Relaxed surfaces of LaRhIn2 (Cmcm)

Miller indices refer to the conventional cell with roughly a = 4.5 Å, b = 10.3 Å, c = 8.0 Å. A slab's termination, or an adsorbate's site, needn't be the most stable one. Unless it was free, the lattice is the bulk crystal's, which may come from another functional.

A (010) slab (8 In, 4 La and 4 Rh atoms), relaxed in RPBE:
16
Lattice="4.623 0 0 0 8.138 0 0 0 24.7362" pbc="T T F"
La 0 6.104 8.085
In 2.312 0.452 8.577
In 2.312 3.617 8.577
Rh 0 2.035 9.405
Rh 2.312 6.104 10.207
In 0 4.445 10.854
In 0 7.762 10.854
La 2.312 2.035 11.688
La 2.312 6.104 13.048
In 0 0.376 13.883
In 0 3.693 13.883
Rh 2.312 2.035 14.529
Rh 0 6.104 15.331
In 2.312 4.521 16.159
In 2.312 7.686 16.159
La 0 2.035 16.651

A (010) slab with S added as an adsorbate (16 In, 8 La, 8 Rh and 1 S atoms), relaxed in RPBE with the first 18 atoms held:
33
Lattice="-9.2461 0 0 -4.623 -8.138 0 0 0 24.7362" pbc="T T F"
La -9.246 -2.035 6.835
La -4.623 -2.035 6.835
In -11.558 -7.686 7.327
In -6.935 -7.686 7.327
In -11.558 -4.521 7.327
In -6.935 -4.521 7.327
Rh -9.246 -6.104 8.155
Rh -4.623 -6.104 8.155
Rh -6.935 -2.035 8.957
Rh -2.312 -2.035 8.957
In -9.246 -3.693 9.604
In -4.623 -3.693 9.604
In -9.246 -0.376 9.604
In -4.623 -0.376 9.604
La -11.558 -6.104 10.438
La -6.935 -6.104 10.438
La -6.935 -2.035 11.798
La -2.312 -2.035 11.798
In -9.248 -7.753 12.655
In -4.622 -7.753 12.655
In -9.268 -4.474 12.664
In -4.601 -4.474 12.664
Rh -11.558 -6.126 13.181
Rh -6.935 -6.089 13.235
Rh -9.257 -2.04 14.086
Rh -4.613 -2.04 14.086
In -6.935 -3.486 14.762
In -2.312 -3.724 14.878
In -2.312 -0.555 14.901
In -6.935 -0.367 14.93
La -9.064 -6.134 15.553
La -4.805 -6.134 15.553
S -6.935 -4.949 16.936

A (010) slab with S added as an adsorbate (16 In, 8 La, 8 Rh and 1 S atoms), relaxed in RPBE with the first 18 atoms held:
33
Lattice="-9.2461 0 0 -4.623 -8.138 0 0 0 24.7362" pbc="T T F"
La -9.246 -2.035 6.835
La -4.623 -2.035 6.835
In -11.558 -7.686 7.327
In -6.935 -7.686 7.327
In -11.558 -4.521 7.327
In -6.935 -4.521 7.327
Rh -9.246 -6.104 8.155
Rh -4.623 -6.104 8.155
Rh -6.935 -2.035 8.957
Rh -2.312 -2.035 8.957
In -9.246 -3.693 9.604
In -4.623 -3.693 9.604
In -9.246 -0.376 9.604
In -4.623 -0.376 9.604
La -11.558 -6.104 10.438
La -6.935 -6.104 10.438
La -6.935 -2.035 11.798
La -2.312 -2.035 11.798
In -9.254 -7.722 12.679
In -4.615 -7.722 12.679
In -9.254 -4.485 12.679
In -4.615 -4.485 12.679
Rh -11.558 -6.104 13.214
Rh -6.935 -6.104 13.424
Rh -9.246 -2.034 14.085
Rh -4.623 -2.035 14.085
In -6.935 -3.499 14.802
In -2.311 -0.57 14.802
In -2.311 -3.723 14.903
In -6.935 -0.346 14.903
La -9.027 -6.104 15.681
La -4.842 -6.104 15.681
S -6.934 -6.104 17.378

A (010) slab (16 In, 8 La and 8 Rh atoms), relaxed in RPBE with the first 18 atoms held:
32
Lattice="-9.2461 0 0 -4.623 -8.138 0 0 0 24.7362" pbc="T T F"
La -9.246 -2.035 6.835
La -4.623 -2.035 6.835
In -11.558 -7.686 7.327
In -6.935 -7.686 7.327
In -11.558 -4.521 7.327
In -6.935 -4.521 7.327
Rh -9.246 -6.104 8.155
Rh -4.623 -6.104 8.155
Rh -6.935 -2.035 8.957
Rh -2.312 -2.035 8.957
In -9.246 -3.693 9.604
In -4.623 -3.693 9.604
In -9.246 -0.376 9.604
In -4.623 -0.376 9.604
La -11.558 -6.104 10.438
La -6.935 -6.104 10.438
La -6.935 -2.035 11.798
La -2.312 -2.035 11.798
In -9.248 -7.763 12.631
In -4.621 -7.763 12.631
In -9.247 -4.443 12.632
In -4.622 -4.443 12.632
Rh -6.935 -6.104 13.243
Rh -11.558 -6.102 13.271
Rh -9.245 -2.034 14.091
Rh -4.624 -2.034 14.091
In -6.935 -3.602 14.921
In -2.312 -3.615 14.906
In -6.935 -0.453 14.903
In -2.312 -0.464 14.917
La -9.234 -6.102 15.397
La -4.635 -6.102 15.397
